Relaxed structures: P4/mmm TaRu(110) on Cmc21 Mg2PN3(100)

7 cells of TaRu(110) on 4 of Mg2PN3(100), with [2-21] along [001]; the film is strained by +3.4% and +0.5% in the plane and −3.0% along its normal. The learned potential PET-MAD placed the film on the substrate, for up to three pairs of terminations. DFT then relaxed up to 6 Å on each side of the interface, with the rest of the substrate held and the rest of the film rigid, and the same atoms of each slab alone.

The interface (64 Mg, 96 N, 32 P, 42 Ru and 42 Ta atoms), relaxed in r2SCAN+rVV10:
276
Lattice="9.3732 0 0 0 11.2738 0 0 0 44.8" pbc="T T F"
Mg 2.381 1.897 7.171
Mg 7.068 1.897 7.171
Mg 0.037 3.744 7.172
Mg 4.724 3.744 7.172
Mg 2.381 7.534 7.171
Mg 7.068 7.534 7.171
Mg 0.037 9.381 7.172
Mg 4.724 9.381 7.172
N 4.471 1.73 7.275
N 9.158 1.73 7.275
N 2.129 3.909 7.277
N 6.815 3.909 7.277
N 4.471 7.367 7.275
N 9.158 7.367 7.275
N 2.129 9.546 7.277
N 6.815 9.546 7.277
P 0.104 0.933 8.642
P 4.79 0.933 8.642
P 2.447 4.706 8.644
P 7.134 4.706 8.644
P 0.104 6.57 8.642
P 4.79 6.57 8.642
P 2.447 10.343 8.644
P 7.134 10.343 8.644
N 1.771 0.615 8.666
N 6.457 0.615 8.666
N 4.113 5.025 8.667
N 8.8 5.025 8.667
N 1.771 6.251 8.666
N 6.457 6.251 8.666
N 4.113 10.662 8.667
N 8.8 10.662 8.667
N 4.456 1.713 10.031
N 9.142 1.713 10.031
N 2.111 3.925 10.032
N 6.798 3.925 10.032
N 4.456 7.35 10.031
N 9.142 7.35 10.031
N 2.111 9.562 10.032
N 6.798 9.562 10.032
Mg 2.335 1.876 10.26
Mg 7.021 1.876 10.26
Mg 4.677 3.761 10.258
Mg 9.364 3.761 10.258
Mg 2.335 7.513 10.26
Mg 7.021 7.513 10.26
Mg 4.677 9.398 10.258
Mg 9.364 9.398 10.258
Mg 4.679 0.936 11.934
Mg 9.366 0.936 11.934
Mg 2.336 4.701 11.934
Mg 7.023 4.701 11.934
Mg 4.679 6.573 11.934
Mg 9.366 6.573 11.934
Mg 2.336 10.338 11.934
Mg 7.023 10.338 11.934
N 2.107 1.11 12.156
N 6.793 1.11 12.156
N 4.45 4.527 12.156
N 9.137 4.527 12.156
N 2.107 6.747 12.156
N 6.793 6.747 12.156
N 4.45 10.164 12.156
N 9.137 10.164 12.156
P 2.444 1.905 13.519
P 7.131 1.905 13.519
N 4.107 2.199 13.519
N 8.793 2.199 13.519
N 1.763 3.438 13.519
N 6.45 3.438 13.519
P 0.101 3.732 13.519
P 4.787 3.732 13.519
P 2.444 7.542 13.519
P 7.131 7.542 13.519
N 4.107 7.836 13.519
N 8.793 7.836 13.519
N 1.763 9.075 13.519
N 6.45 9.075 13.519
P 0.101 9.368 13.519
P 4.787 9.368 13.519
N 2.107 1.11 14.882
N 6.793 1.11 14.882
N 4.45 4.527 14.882
N 9.137 4.527 14.882
N 2.107 6.747 14.882
N 6.793 6.747 14.882
N 4.45 10.164 14.882
N 9.137 10.164 14.882
Mg 4.679 0.936 15.104
Mg 9.366 0.936 15.104
Mg 2.336 4.701 15.104
Mg 7.023 4.701 15.104
Mg 4.679 6.573 15.104
Mg 9.366 6.573 15.104
Mg 2.336 10.338 15.104
Mg 7.023 10.338 15.104
Mg 2.336 1.882 16.783
Mg 7.023 1.882 16.783
Mg 4.679 3.755 16.783
Mg 9.366 3.755 16.783
Mg 2.336 7.519 16.783
Mg 7.023 7.519 16.783
Mg 4.679 9.392 16.783
Mg 9.366 9.392 16.783
N 4.45 1.709 17.005
N 9.137 1.709 17.005
N 2.107 3.928 17.005
N 6.793 3.928 17.005
N 4.45 7.346 17.005
N 9.137 7.346 17.005
N 2.107 9.565 17.005
N 6.793 9.565 17.005
N 1.763 0.62 18.368
N 6.45 0.62 18.368
P 0.101 0.913 18.368
P 4.787 0.913 18.368
P 2.444 4.724 18.368
P 7.131 4.724 18.368
N 4.107 5.017 18.368
N 8.793 5.017 18.368
N 1.763 6.257 18.368
N 6.45 6.257 18.368
P 0.101 6.55 18.368
P 4.787 6.55 18.368
P 2.444 10.361 18.368
P 7.131 10.361 18.368
N 4.107 10.654 18.368
N 8.793 10.654 18.368
N 4.45 1.709 19.731
N 9.137 1.709 19.731
N 2.107 3.928 19.731
N 6.793 3.928 19.731
N 4.45 7.346 19.731
N 9.137 7.346 19.731
N 2.107 9.565 19.731
N 6.793 9.565 19.731
Mg 2.344 1.888 19.938
Mg 0.012 9.388 19.942
Mg 4.666 9.386 19.937
Mg 7.01 1.879 19.968
Mg 4.673 3.767 19.97
Mg 9.361 3.756 19.96
Mg 2.348 7.524 19.972
Mg 7 7.51 19.963
Mg 4.668 0.895 21.635
Mg 0.021 0.97 21.642
Mg 2.321 4.71 21.646
Mg 7.033 4.691 21.642
Mg 0.015 6.579 21.607
Mg 2.271 10.358 21.645
Mg 7.116 10.356 21.57
Mg 4.638 6.595 21.717
N 2.118 1.162 21.845
N 6.762 6.68 21.828
N 4.354 10.125 21.798
N 9.21 10.214 21.824
N 6.793 1.1 21.917
N 4.43 4.548 21.884
N 9.157 4.535 21.893
N 2.119 6.772 21.924
N 6.441 9.034 22.998
P 7.121 7.539 23.14
N 8.775 7.877 23.074
P 4.807 9.361 23.139
P 2.488 1.943 23.197
N 4.142 2.213 23.194
N 8.826 2.195 23.237
N 6.463 3.459 23.232
P 4.8 3.743 23.222
P 0.087 9.414 23.226
P 7.167 1.94 23.251
N 1.777 3.469 23.27
P 0.11 3.723 23.253
P 2.389 7.624 23.286
N 1.766 9.164 23.275
N 4.064 7.843 23.363
N 4.733 10.242 24.47
N 8.978 10.194 24.528
Mg 6.934 10.342 24.543
N 2.202 1.091 24.558
N 6.863 1.165 24.648
N 4.466 4.514 24.644
N 9.098 4.511 24.629
Mg 9.047 6.587 24.624
N 6.84 6.782 24.56
N 1.818 6.906 24.651
Mg 4.736 0.968 24.802
Mg 2.296 4.857 24.794
Mg 0.064 0.878 24.866
Mg 6.81 4.718 24.91
Mg 2.717 10.157 24.976
Mg 4.791 6.988 25.274
Ta 2.427 1.768 26.492
Ta 4.376 3.72 26.596
Ta 7.049 1.12 26.72
Ta 9.152 4.479 26.715
Ta 1.4 7.365 26.695
Ru 8.377 10.07 26.878
Ru 7.784 6.868 26.971
Ta 5.859 9.462 27.081
Ru 4.561 0.428 27.411
Ru 0.042 1.98 27.407
Ru 6.739 3.566 27.42
Ru 2.231 5.056 27.378
Ru 3.457 8.672 27.378
Ta 1.738 10.664 27.67
Ta 8.209 8.466 28.919
Ta 6.904 5.535 28.986
Ta 3.031 6.781 29.121
Ta 5.544 1.969 29.203
Ta 1.417 3.546 29.159
Ru 0.188 6.086 29.204
Ru 5.553 7.829 29.242
Ru 6.668 10.72 29.242
Ru 2.722 1.367 29.331
Ru 4.321 4.335 29.258
Ru 1.341 8.911 29.34
Ta 9.209 0.333 29.363
Ru 8.191 3.056 29.534
Ta 3.924 10.149 29.525
Ta 7.596 1.197 31.316
Ta 3.521 2.88 31.336
Ta 8.812 4.567 31.322
Ru 2.167 5.202 31.348
Ta 4.923 5.971 31.311
Ru 7.527 6.924 31.316
Ta 0.783 7.554 31.347
Ru 8.678 9.807 31.343
Ru 4.871 0.574 31.393
Ru 0.878 2.221 31.441
Ru 6.159 3.603 31.446
Ru 3.396 8.186 31.379
Ta 6.065 9.251 31.35
Ta 1.968 10.894 31.361
Ta 0.136 0.419 33.498
Ru 2.807 1.205 33.476
Ta 5.492 2.029 33.498
Ru 8.163 2.815 33.476
Ta 1.475 3.64 33.498
Ru 4.146 4.426 33.476
Ta 6.831 5.25 33.498
Ru 0.129 6.036 33.476
Ta 2.814 6.861 33.498
Ru 5.485 7.647 33.476
Ta 8.17 8.472 33.498
Ru 1.468 9.258 33.476
Ta 4.153 10.082 33.498
Ru 6.824 10.868 33.476
Ru 4.822 0.415 35.551
Ru 0.805 2.025 35.551
Ru 6.161 3.636 35.551
Ru 2.144 5.246 35.551
Ru 7.5 6.857 35.551
Ru 3.483 8.467 35.551
Ru 8.839 10.078 35.551
Ta 7.492 1.197 35.654
Ta 3.475 2.808 35.654
Ta 8.832 4.418 35.654
Ta 4.814 6.029 35.654
Ta 0.797 7.639 35.654
Ta 6.153 9.25 35.654
Ta 2.136 10.861 35.654
Ru 2.788 1.178 37.577
Ru 8.144 2.788 37.577
Ru 4.127 4.399 37.577
Ru 0.11 6.009 37.577
Ru 5.466 7.62 37.577
Ru 1.449 9.23 37.577
Ru 6.805 10.841 37.577
Ta 0.23 0.624 37.733
Ta 5.586 2.235 37.733
Ta 1.569 3.845 37.733
Ta 6.925 5.456 37.733
Ta 2.908 7.066 37.733
Ta 8.264 8.677 37.733
Ta 4.247 10.287 37.733

The strained slab of P4/mmm TaRu(110) alone (42 Ru and 42 Ta atoms), relaxed in r2SCAN+rVV10:
84
Lattice="9.3732 0 0 0 11.2738 0 0 0 24" pbc="T T F"
Ta 7.231 0.619 6.684
Ta 3.059 2.271 6.654
Ta 0.669 7.363 6.66
Ta 5.865 8.911 6.685
Ta 1.829 10.446 6.749
Ru 0.492 1.532 6.876
Ru 5.779 2.946 6.854
Ru 2.216 4.991 6.871
Ru 7.402 6.702 6.854
Ru 3.225 8.29 6.876
Ru 8.633 9.695 6.871
Ru 4.552 11.271 6.872
Ta 8.213 3.785 6.961
Ta 4.836 5.447 6.986
Ta 1.103 3.371 8.703
Ta 5.2 1.528 8.835
Ru 0.045 5.839 8.807
Ta 2.735 6.435 8.782
Ru 5.322 7.543 8.839
Ta 7.922 8.078 8.802
Ru 2.575 1.012 8.875
Ru 7.774 2.105 8.855
Ru 3.825 3.79 8.88
Ta 6.624 4.845 8.882
Ru 1.164 8.659 8.895
Ta 3.75 9.766 8.938
Ru 6.565 10.432 8.862
Ta 0.019 11.212 8.95
Ta 8.45 4.071 10.821
Ta 4.71 5.521 10.829
Ru 4.619 0.115 11.003
Ta 7.34 0.702 11.018
Ru 0.585 1.814 10.964
Ta 3.172 2.429 10.986
Ru 5.84 2.999 10.986
Ru 1.903 4.814 10.956
Ru 7.317 6.612 10.969
Ta 0.581 7.182 10.974
Ru 3.183 7.864 10.996
Ta 5.811 8.888 11.002
Ru 8.518 9.492 11.001
Ta 1.867 10.456 10.994
Ru 2.552 0.773 13.079
Ta 5.238 1.598 13.1
Ru 7.908 2.384 13.079
Ta 1.221 3.208 13.1
Ru 3.891 3.994 13.079
Ta 6.577 4.819 13.1
Ru 9.247 5.605 13.079
Ta 2.56 6.43 13.1
Ru 5.23 7.216 13.079
Ta 7.916 8.04 13.1
Ru 1.213 8.826 13.079
Ta 3.899 9.651 13.1
Ru 6.569 10.437 13.079
Ta 9.255 11.261 13.1
Ru 0.55 1.594 15.153
Ru 5.907 3.204 15.153
Ru 1.889 4.815 15.153
Ru 7.246 6.425 15.153
Ru 3.229 8.036 15.153
Ru 8.585 9.646 15.153
Ru 4.568 11.257 15.153
Ta 7.238 0.766 15.257
Ta 3.221 2.376 15.257
Ta 8.577 3.987 15.257
Ta 4.56 5.598 15.257
Ta 0.543 7.208 15.257
Ta 5.899 8.819 15.257
Ta 1.882 10.429 15.257
Ru 2.533 0.746 17.179
Ru 7.89 2.357 17.179
Ru 3.872 3.967 17.179
Ru 9.229 5.578 17.179
Ru 5.212 7.188 17.179
Ru 1.194 8.799 17.179
Ru 6.551 10.409 17.179
Ta 9.349 0.193 17.335
Ta 5.332 1.803 17.335
Ta 1.314 3.414 17.335
Ta 6.671 5.024 17.335
Ta 2.654 6.635 17.335
Ta 8.01 8.245 17.335
Ta 3.993 9.856 17.335
